Relaxed crystal structures

Sc2TiO5 (P21/c), relaxed in HSE06:
{"group": "P2_1/c", "cell": {"a": 5.406, "b": 10.288, "c": 7.649, "beta": 110.6}, "sites": [["Sc", "4e", 0.8881, 0.2523, 0.8476], ["Sc", "4e", 0.7695, 0.9386, 0.8174], ["Ti", "4e", 0.7662, 0.5639, 0.8169], ["O", "4e", 0.9568, 0.7505, 0.8639], ["O", "4e", 0.5707, 0.1227, 0.7726], ["O", "4e", 0.616, 0.3971, 0.7731], ["O", "4e", 0.1046, 0.0699, 0.8903], ["O", "4e", 0.1288, 0.4288, 0.9187]]}

Sc2TiO5 (P21/c), relaxed in r2SCAN:
{"group": "P2_1/c", "cell": {"a": 5.417, "b": 10.3, "c": 7.664, "beta": 110.61}, "sites": [["Sc", "4e", 0.8892, 0.2522, 0.8479], ["Sc", "4e", 0.7695, 0.9385, 0.8175], ["Ti", "4e", 0.766, 0.5639, 0.8167], ["O", "4e", 0.9565, 0.7504, 0.8638], ["O", "4e", 0.5721, 0.123, 0.7729], ["O", "4e", 0.6153, 0.3962, 0.7729], ["O", "4e", 0.1058, 0.0697, 0.891], ["O", "4e", 0.1291, 0.4291, 0.9183]]}

Ga2TiO5 (P21/c), relaxed in HSE06:
{"group": "P2_1/c", "cell": {"a": 5.203, "b": 9.943, "c": 7.287, "beta": 110.47}, "sites": [["Ga", "4e", 0.8681, 0.2446, 0.842], ["Ga", "4e", 0.7724, 0.9282, 0.8187], ["Ti", "4e", 0.7654, 0.5583, 0.8162], ["O", "4e", 0.9805, 0.7495, 0.8702], ["O", "4e", 0.59, 0.111, 0.7723], ["O", "4e", 0.6046, 0.3834, 0.7757], ["O", "4e", 0.121, 0.0739, 0.9041], ["O", "4e", 0.1192, 0.4301, 0.9058]]}

Li4Ti5O12 (Imma), relaxed in HSE06:
{"group": "Imma", "cell": {"a": 5.914, "b": 17.726, "c": 8.291}, "sites": [["Li", "4a", 0, 0, 0], ["Li", "4e", 0, 0.25, 0.3787], ["Li", "8h", 0, 0.5837, 0.3835], ["Ti", "8h", 0, 0.1613, 0.007], ["Ti", "8g", 0.25, 0.0774, 0.25], ["Ti", "4d", 0.25, 0.25, 0.75], ["O", "8h", 0, 0.1591, 0.2352], ["O", "8h", 0, 0.0119, 0.2553], ["O", "8h", 0, 0.8236, 0.2406], ["O", "16j", 0.2295, 0.0905, 0.0183], ["O", "8i", 0.2227, 0.25, 0.982]]}

TiTa2O7 (P-1), relaxed in HSE06:
{"group": "P-1", "cell": {"a": 10.355, "b": 7.611, "c": 11.869, "alpha": 90, "beta": 119.49, "gamma": 100.63}, "sites": [["Ta", "1a", 0, 0, 0], ["Ta", "1c", 0, 0.5, 0], ["Ta", "2i", 0.3611, 0.0902, -0.0115], ["Ta", "2i", 0.3602, 0.5898, -0.0132], ["Ta", "2i", 0.2309, 0.0559, 0.3713], ["Ta", "2i", 0.222, 0.557, 0.3718], ["Ta", "2i", 0.5909, 0.6483, 0.3605], ["Ti", "2i", 0.5876, 0.1463, 0.3539], ["Ti", "2i", 0.8536, 0.9652, 0.3737], ["Ti", "2i", 0.8503, 0.4566, 0.3735], ["O", "2i", 0.1988, 0.0517, 0.013], ["O", "2i", 0.1979, 0.5475, 0.0117], ["O", "2i", 0.1003, 0.0296, 0.1962], ["O", "2i", 0.0995, 0.5203, 0.1965], ["O", "2i", 0.4183, 0.1044, 0.3777], ["O", "2i", 0.4171, 0.6035, 0.3809], ["O", "2i", 0.4958, 0.1232, 0.1884], ["O", "2i", 0.492, 0.6236, 0.1853], ["O", "2i", 0.7511, 0.9381, 0.1944], ["O", "2i", 0.7523, 0.4387, 0.1959], ["O", "2i", 0.0521, 0.0143, 0.4203], ["O", "2i", 0.0518, 0.5097, 0.4199], ["O", "2i", -0.0035, 0.2493, -0.0036], ["O", "2i", 0.4182, 0.3547, 0.0001], ["O", "2i", 0.4171, 0.854, -0.0006], ["O", "2i", 0.2581, 0.3148, 0.4231], ["O", "2i", 0.2499, 0.8115, 0.4149], ["O", "2i", 0.6514, 0.4118, 0.4032], ["O", "2i", 0.6497, 0.9137, 0.4045], ["O", "2i", 0.8043, 0.2016, 0.3765], ["O", "2i", 0.8026, 0.7012, 0.3753]]}

TiTa2O7 (P-1), relaxed in HSE06:
{"group": "P-1", "cell": {"a": 10.394, "b": 7.617, "c": 12.436, "alpha": 72.16, "beta": 121.98, "gamma": 100.56}, "sites": [["Ta", "1a", 0, 0, 0], ["Ta", "1c", 0, 0.5, 0], ["Ta", "2i", 0.3688, 0.0912, 0.0023], ["Ta", "2i", 0.366, 0.5924, -0.0022], ["Ta", "2i", 0.231, 0.8704, 0.3739], ["Ta", "2i", 0.2296, 0.3711, 0.3732], ["Ta", "2i", 0.8467, 0.776, 0.3712], ["Ti", "2i", 0.5889, 0.9683, 0.3636], ["Ti", "2i", 0.5868, 0.4635, 0.361], ["Ti", "2i", 0.8428, 0.2781, 0.3655], ["O", "2i", 0.1999, 0.0442, 0.0159], ["O", "2i", 0.1995, 0.5402, 0.0152], ["O", "2i", 0.1002, 0.9268, 0.1972], ["O", "2i", 0.0987, 0.4258, 0.1969], ["O", "2i", 0.4196, 0.9145, 0.3801], ["O", "2i", 0.4175, 0.4153, 0.3789], ["O", "2i", 0.4997, 0.0279, 0.1933], ["O", "2i", 0.4981, 0.5288, 0.1919], ["O", "2i", 0.748, 0.8431, 0.1883], ["O", "2i", 0.7487, 0.3416, 0.1909], ["O", "2i", 0.0521, 0.8041, 0.4174], ["O", "2i", 0.0479, 0.3028, 0.4188], ["O", "2i", -0.002, 0.2497, -0.0005], ["O", "2i", 0.4193, 0.3535, 0.0026], ["O", "2i", 0.4185, 0.8535, 0.0023], ["O", "2i", 0.2558, 0.1036, 0.421], ["O", "2i", 0.2553, 0.6035, 0.4203], ["O", "2i", 0.6521, 0.2111, 0.4041], ["O", "2i", 0.6555, 0.7114, 0.4047], ["O", "2i", 0.8045, 0.014, 0.3759], ["O", "2i", 0.8038, 0.5125, 0.3754]]}

TiNb2O7 (P-1), relaxed in r2SCAN:
{"group": "P-1", "cell": {"a": 10.435, "b": 7.613, "c": 12.495, "alpha": 72.25, "beta": 122.08, "gamma": 100.51}, "sites": [["Nb", "1a", 0, 0, 0], ["Nb", "1c", 0, 0.5, 0], ["Nb", "2i", 0.3701, 0.0904, 0.0053], ["Nb", "2i", 0.3628, 0.5929, -0.0056], ["Nb", "2i", 0.2345, 0.8713, 0.3729], ["Nb", "2i", 0.2318, 0.3724, 0.3724], ["Nb", "2i", 0.8474, 0.7771, 0.3686], ["Ti", "2i", 0.594, 0.9685, 0.3654], ["Ti", "2i", 0.589, 0.4655, 0.3594], ["Ti", "2i", 0.8471, 0.2775, 0.369], ["O", "2i", 0.2002, 0.0483, 0.0168], ["O", "2i", 0.1997, 0.535, 0.0164], ["O", "2i", 0.0997, 0.9274, 0.1975], ["O", "2i", 0.0982, 0.4247, 0.197], ["O", "2i", 0.4202, 0.9144, 0.3795], ["O", "2i", 0.4171, 0.4158, 0.3786], ["O", "2i", 0.5012, 0.028, 0.1933], ["O", "2i", 0.4984, 0.5296, 0.1911], ["O", "2i", 0.7498, 0.8442, 0.1881], ["O", "2i", 0.749, 0.3414, 0.1905], ["O", "2i", 0.0522, 0.8033, 0.4192], ["O", "2i", 0.0467, 0.3029, 0.4176], ["O", "2i", -0.0061, 0.249, -0.0015], ["O", "2i", 0.4192, 0.3531, 0.0022], ["O", "2i", 0.417, 0.8537, 0.0021], ["O", "2i", 0.2567, 0.1027, 0.4224], ["O", "2i", 0.2545, 0.6037, 0.4203], ["O", "2i", 0.6508, 0.211, 0.4036], ["O", "2i", 0.6547, 0.7117, 0.4039], ["O", "2i", 0.8046, 0.0139, 0.3764], ["O", "2i", 0.8039, 0.5123, 0.3756]]}

Pb4Ti2Ta2O13 (C2221), relaxed in HSE06:
{"group": "C222_1", "cell": {"a": 10.439, "b": 10.461, "c": 10.442}, "sites": [["Pb", "8c", 0.1386, 0.1231, 0.1344], ["Pb", "8c", 0.396, 0.8774, 0.1198], ["Ti", "8c", 0.6211, 0.1264, 0.1275], ["Ta", "8c", 0.8714, 0.8738, 0.1239], ["O", "4a", 0.5526, 0, 0], ["O", "4a", 0.9426, 0, 0], ["O", "8c", 0.7474, 0.1907, -0.0003], ["O", "8c", 0.7498, 0.0008, 0.1951], ["O", "4b", 0, 0.5585, 0.25], ["O", "4b", 0, 0.9401, 0.25], ["O", "8c", 0.1888, 0.7453, 0.2514], ["O", "8c", -0.0007, 0.7468, 0.0619], ["O", "4a", 0.2621, 0, 0]]}

Sc2TiO5 (P21/m), relaxed in HSE06:
{"group": "P2_1/m", "cell": {"a": 5.397, "b": 10.301, "c": 7.646, "beta": 110.46}, "sites": [["Sc", "2e", 0.8997, 0.25, 0.8528], ["Sc", "2e", 0.8779, 0.25, 0.3423], ["Sc", "4f", 0.7679, 0.5635, 0.3189], ["Ti", "4f", 0.7687, 0.5597, 0.817], ["O", "2e", 0.9567, 0.75, 0.8619], ["O", "2e", 0.9543, 0.75, 0.3662], ["O", "4f", 0.5688, 0.3829, 0.2729], ["O", "4f", 0.6186, 0.392, 0.7746], ["O", "4f", 0.1014, 0.4307, 0.3891], ["O", "4f", 0.1306, 0.4297, 0.9189]]}
